Relaxed surfaces of Mg3ZnSe4 (P-43m)

Miller indices refer to the conventional cell with roughly a = 5.9 Å. A slab's termination, or an adsorbate's site, needn't be the most stable one. Unless it was free, the lattice is the bulk crystal's, which may come from another functional.

A (110) slab (9 Mg, 12 Se and 3 Zn atoms), relaxed in r2SCAN+rVV10 with the first 8 atoms held:
24
Lattice="5.8575 0 0 0 8.2838 0 0 0 24.729" pbc="T T F"
Se 1.426 4.142 11.302
Se 1.426 0 11.411
Mg 2.929 2.071 11.356
Mg 2.929 6.213 11.356
Zn 0 0 13.427
Se 4.432 2.017 13.427
Mg 0 4.142 13.427
Se 4.432 6.267 13.427
Se 1.383 0 7.071
Se 1.233 4.142 7.099
Mg 2.566 2.107 7.611
Mg 2.566 6.177 7.611
Mg 0.025 0 9.219
Zn 0.047 4.142 9.22
Se 4.447 2.132 9.29
Se 4.447 6.151 9.29
Se 1.477 0 15.411
Se 1.456 4.142 15.526
Mg 2.973 2.074 15.576
Mg 2.973 6.21 15.576
Zn 5.454 4.142 17.067
Mg 5.546 0 17.171
Se 4.359 2.136 17.713
Se 4.359 6.148 17.713

A (210) slab (24 Mg, 32 Se and 8 Zn atoms), relaxed in r2SCAN+rVV10 with the first 24 atoms held:
64
Lattice="11.715 0 0 0 13.0978 0 0 0 24.7982" pbc="T T F"
Se 4.432 0.706 10.452
Se 10.289 0.706 10.452
Zn 0 2.62 11.089
Zn 5.857 2.62 11.089
Mg 2.929 9.168 11.089
Mg 8.786 9.168 11.089
Se 4.432 4.533 11.727
Se 10.289 4.533 11.727
Se 1.426 11.116 11.796
Se 7.283 11.116 11.796
Mg 2.929 0 12.399
Mg 8.786 0 12.399
Mg 0 6.549 12.399
Mg 5.857 6.549 12.399
Se 1.426 1.982 13.002
Se 7.283 1.982 13.002
Se 4.432 8.565 13.071
Se 10.289 8.565 13.071
Mg 2.929 3.929 13.709
Mg 8.786 3.929 13.709
Zn 0 10.478 13.709
Zn 5.857 10.478 13.709
Se 4.432 12.391 14.347
Se 10.289 12.391 14.347
Se 3.796 5.988 7.619
Mg 4.137 11.805 7.552
Se 1.736 12.541 7.609
Se 6.657 12.457 7.591
Se 10.363 6.143 7.67
Mg 1.111 5.782 7.947
Mg 8.133 1.067 8.84
Mg 2.633 1.387 8.823
Zn 5.227 7.475 8.833
Zn 11.048 7.979 8.959
Se 7.11 3.309 9.102
Se 1.265 3.421 9.125
Se 4.349 9.732 9.058
Se 10.081 10.062 9.077
Mg 8.834 5.121 9.599
Mg 0.15 11.801 9.638
Mg 3.049 5.116 9.841
Mg 5.899 11.65 9.842
Se 1.37 7.221 10.34
Se 7.216 7.159 10.259
Se 1.358 5.939 14.539
Se 7.227 5.876 14.458
Mg 0.042 1.448 14.956
Mg 8.907 7.982 14.957
Mg 6.007 1.297 15.16
Mg 2.976 7.976 15.199
Se 4.224 3.036 15.721
Se 10.206 3.366 15.74
Se 7.123 9.676 15.674
Se 1.252 9.789 15.696
Zn 5.19 5.119 15.839
Zn 11.084 5.622 15.966
Mg 8.491 11.711 15.975
Mg 2.275 12.031 15.958
Mg 6.969 7.316 16.851
Se 4.506 6.955 17.128
Se 0.799 0.641 17.207
Se 7.593 0.557 17.189
Mg 9.994 1.292 17.246
Se 9.653 7.11 17.18

A (331) slab (24 Mg, 32 Se and 8 Zn atoms), relaxed in r2SCAN+rVV10 with the first 27 atoms held:
64
Lattice="8.2838 0 0 4.1419 18.054 0 0 0 24.1243" pbc="T T F"
Se 2.125 3.363 9.918
Se 6.158 3.363 9.918
Se 4.142 12.303 9.953
Zn 4.142 4.751 10.245
Mg 8.284 4.751 10.245
Mg 6.213 13.778 10.245
Mg 10.355 13.778 10.245
Se 8.284 18.029 11.191
Se 2.125 9.064 11.262
Se 6.158 9.064 11.262
Se 4.142 18.004 11.297
Mg 2.071 1.425 11.589
Mg 6.213 1.425 11.589
Zn 4.142 10.452 11.589
Mg 8.284 10.452 11.589
Se 4.142 5.676 12.535
Se 8.284 5.651 12.641
Se 6.158 14.766 12.606
Se 10.409 14.766 12.606
Mg 2.071 7.127 12.933
Mg 6.213 7.127 12.933
Zn 4.142 16.154 12.933
Mg 8.284 16.154 12.933
Se 2.017 2.413 13.95
Se 6.267 2.413 13.95
Se 4.142 11.378 13.879
Se 8.284 11.353 13.985
Se 4.142 0.691 7.064
Se 8.284 0.882 7.127
Se 6.29 9.926 7.139
Se 10.277 9.926 7.139
Mg 4.142 10.935 7.833
Mg 2.126 1.838 7.874
Mg 6.158 1.838 7.874
Zn 8.284 10.808 8.017
Se 6.249 15.568 8.531
Se 10.319 15.568 8.531
Zn 8.284 16.82 8.548
Se 4.142 6.464 8.587
Se 8.284 6.596 8.63
Mg 2.097 7.92 8.742
Mg 6.186 7.92 8.742
Mg 4.142 16.931 8.685
Se 8.284 12.326 9.965
Mg 4.142 3.804 14.262
Zn 8.284 3.829 14.296
Mg 6.2 12.838 14.288
Mg 10.367 12.838 14.288
Mg 2.075 0.227 15.039
Mg 6.209 0.227 15.039
Zn 8.284 9.287 15.045
Mg 4.142 9.266 15.074
Se 4.142 16.98 15.409
Se 1.993 8.037 15.479
Se 6.291 8.037 15.479
Se 8.284 16.952 15.512
Mg 2.018 5.678 16.443
Mg 6.266 5.678 16.443
Zn 8.284 14.695 16.43
Mg 4.142 14.738 16.521
Se 8.284 4.314 16.727
Se 4.142 4.497 16.756
Se 6.281 13.508 16.786
Se 10.286 13.508 16.786

A (211) slab (15 Mg, 20 Se and 5 Zn atoms), relaxed in r2SCAN+rVV10 with the first 12 atoms held:
40
Lattice="8.2838 0 0 0 10.1455 0 0 0 26.3079" pbc="T T F"
Mg 2.071 3.382 11.943
Mg 6.213 3.382 11.943
Se 2.017 5.94 11.974
Se 6.267 5.94 11.974
Zn 0 6.764 13.138
Mg 4.142 6.764 13.138
Se 0 9.233 13.138
Se 4.142 9.322 13.076
Mg 2.071 0 14.334
Mg 6.213 0 14.334
Se 2.125 2.559 14.365
Se 6.158 2.559 14.365
Se 2.026 2.766 7.032
Se 4.174 6.232 8.185
Se 8.228 6.156 8.19
Mg 3.89 3.855 8.333
Zn 0.521 3.958 8.431
Mg 2.077 1.431 9.071
Se 6.119 9.454 9.358
Mg 2.066 6.742 9.454
Mg 6.192 6.898 9.526
Se 2.082 9.268 9.786
Se 0.043 2.546 10.542
Se 4.109 2.481 10.572
Zn 4.27 9.944 10.727
Mg 8.096 10.008 10.74
Se 0.097 5.936 15.439
Zn 4.135 3.406 15.616
Mg 8.273 3.37 15.615
Se 4.116 5.901 15.57
Mg 6.283 6.794 16.449
Se 2.11 9.316 16.763
Se 6.301 9.315 16.838
Mg 2.055 6.707 16.99
Zn 0.12 0.347 17.363
Mg 4.173 0.43 17.507
Se 8.144 2.542 18.02
Se 4.285 2.825 17.956
Mg 2.019 3.737 18.658
Se 1.69 6.051 19.282

A (110) slab (18 Mg, 24 Se and 6 Zn atoms), relaxed in r2SCAN+rVV10:
48
Lattice="8.2838 0 0 0 11.715 0 0 0 26.8543" pbc="T T F"
Se 4.142 10.436 7.012
Se 0 10.182 7.087
Mg 2.149 9.232 7.747
Mg 6.135 9.232 7.747
Mg 0 0.136 9.042
Zn 4.142 0.237 8.962
Se 2.111 1.533 9.056
Se 6.173 1.533 9.056
Se 2.14 7.16 9.296
Se 6.144 7.16 9.296
Mg 0 5.934 9.799
Zn 4.142 6.03 9.968
Se 4.142 10.207 11.104
Mg 2.063 2.695 11.239
Mg 6.221 2.695 11.239
Se 0 10.243 11.246
Mg 2.075 8.768 11.446
Mg 6.209 8.768 11.446
Se 4.142 4.246 11.49
Se 0 4.229 11.571
Mg 4.142 11.574 13.238
Zn 0 11.583 13.292
Se 2.02 1.301 13.416
Se 6.264 1.301 13.416
Se 2.02 7.158 13.438
Se 6.264 7.158 13.438
Zn 0 5.725 13.562
Mg 4.142 5.717 13.617
Se 0 10.086 15.284
Mg 2.075 2.91 15.408
Mg 6.209 2.91 15.408
Se 4.142 10.104 15.364
Se 0 4.386 15.608
Mg 2.063 8.552 15.615
Mg 6.221 8.552 15.615
Se 4.142 4.35 15.75
Zn 4.142 0.172 16.886
Mg 0 0.076 17.055
Se 2.14 1.303 17.559
Se 6.144 1.303 17.559
Mg 0 5.994 17.812
Se 2.111 7.391 17.798
Se 6.173 7.391 17.798
Zn 4.142 6.095 17.893
Mg 2.149 3.375 19.108
Mg 6.135 3.375 19.108
Se 0 4.324 19.767
Se 4.142 4.578 19.842
